Relaxed point defects in Pt8Mg12Zn5 (R3m)

Each is one defect in a periodic cell, named by the atoms that it adds and removes. Nearby atoms may have rearranged, and its site needn't be the most stable one. Unless it was free, the lattice is the bulk crystal's, which may come from another functional.

One Pt vacancy (Mg48Pt31Zn20), relaxed in r2SCAN:
99
Lattice="0 9.806 6.8095 8.4922 -4.903 6.8095 8.4922 4.903 -6.8095" pbc="T T T"
Mg 6.773 3.911 -5.418
Mg 10.211 3.911 -5.418
Mg 8.492 6.888 -5.418
Pt 8.492 4.903 -3.611
Zn 6.422 3.708 -2.551
Zn 10.562 3.708 -2.551
Zn 8.492 7.293 -2.551
Zn 4.247 2.452 -1.899
Zn 12.738 2.452 -1.899
Zn 8.492 9.805 -1.899
Pt 8.492 3.112 -1.075
Pt 6.941 5.799 -1.075
Pt 10.044 5.799 -1.075
Pt 8.492 -0.016 0.203
Pt 4.232 7.363 0.203
Pt 12.752 7.363 0.203
Mg 4.209 0.417 0.317
Mg 12.776 0.417 0.317
Mg 2.466 3.436 0.317
Mg 14.519 3.436 0.317
Mg 6.016 3.473 0.308
Mg 10.969 3.473 0.308
Mg 8.492 7.763 0.308
Mg 6.749 10.855 0.317
Mg 10.235 10.855 0.317
Zn 8.492 4.903 0.874
Mg 8.492 2.171 1.476
Mg 6.126 6.269 1.476
Mg 10.858 6.269 1.476
Pt 4.226 -0.608 2.826
Pt 12.758 -0.608 2.826
Pt 1.586 3.964 2.826
Pt 6.886 3.976 2.827
Pt 10.099 3.976 2.827
Pt 15.398 3.964 2.826
Pt 8.492 6.758 2.827
Pt 5.852 11.353 2.826
Pt 11.132 11.353 2.826
Mg 2.492 1.439 3.04
Mg 5.997 1.433 3.04
Mg 10.987 1.433 3.04
Mg 14.492 1.439 3.04
Mg 4.239 4.477 3.04
Mg 12.745 4.477 3.04
Mg 6.734 8.799 3.04
Mg 10.25 8.799 3.04
Mg 8.492 11.831 3.04
Pt 8.492 -0.001 3.201
Pt 4.245 7.355 3.201
Pt 12.739 7.355 3.201
Zn 6.42 -1.2 4.276
Zn 10.564 -1.2 4.276
Zn 8.492 2.397 4.273
Zn 2.171 6.16 4.276
Zn 6.322 6.156 4.273
Zn 10.663 6.156 4.273
Zn 14.813 6.16 4.276
Zn 4.243 9.749 4.276
Zn 12.741 9.749 4.276
Zn 8.492 4.903 4.908
Mg 4.252 0.47 5.379
Mg 12.732 0.47 5.379
Mg 2.533 3.447 5.379
Mg 5.965 3.444 5.368
Mg 11.019 3.444 5.368
Mg 14.451 3.447 5.379
Mg 8.492 7.821 5.368
Mg 6.773 10.792 5.379
Mg 10.211 10.792 5.379
Pt 8.492 -1.869 5.749
Pt 6.956 0.883 5.731
Pt 10.028 0.883 5.731
Pt 4.243 5.583 5.731
Pt 12.742 5.583 5.731
Pt 5.779 8.243 5.731
Pt 11.206 8.243 5.731
Pt 2.627 8.289 5.749
Pt 14.357 8.289 5.749
Mg 8.492 2.852 7.126
Mg 6.716 5.928 7.126
Mg 10.268 5.928 7.126
Zn 8.492 -0.046 7.682
Zn 4.206 7.378 7.682
Zn 12.778 7.378 7.682
Mg 6.141 1.351 8.287
Mg 10.844 1.351 8.287
Mg 4.24 4.643 8.287
Mg 12.744 4.643 8.287
Mg 6.591 8.716 8.287
Mg 10.393 8.716 8.287
Pt 8.492 1.845 9.651
Pt 5.844 6.432 9.651
Pt 11.14 6.432 9.651
Mg 6.752 3.898 9.864
Mg 10.233 3.898 9.864
Mg 8.492 6.913 9.864
Mg 8.492 2.98 12.232
Mg 6.827 5.865 12.232
Mg 10.158 5.865 12.232
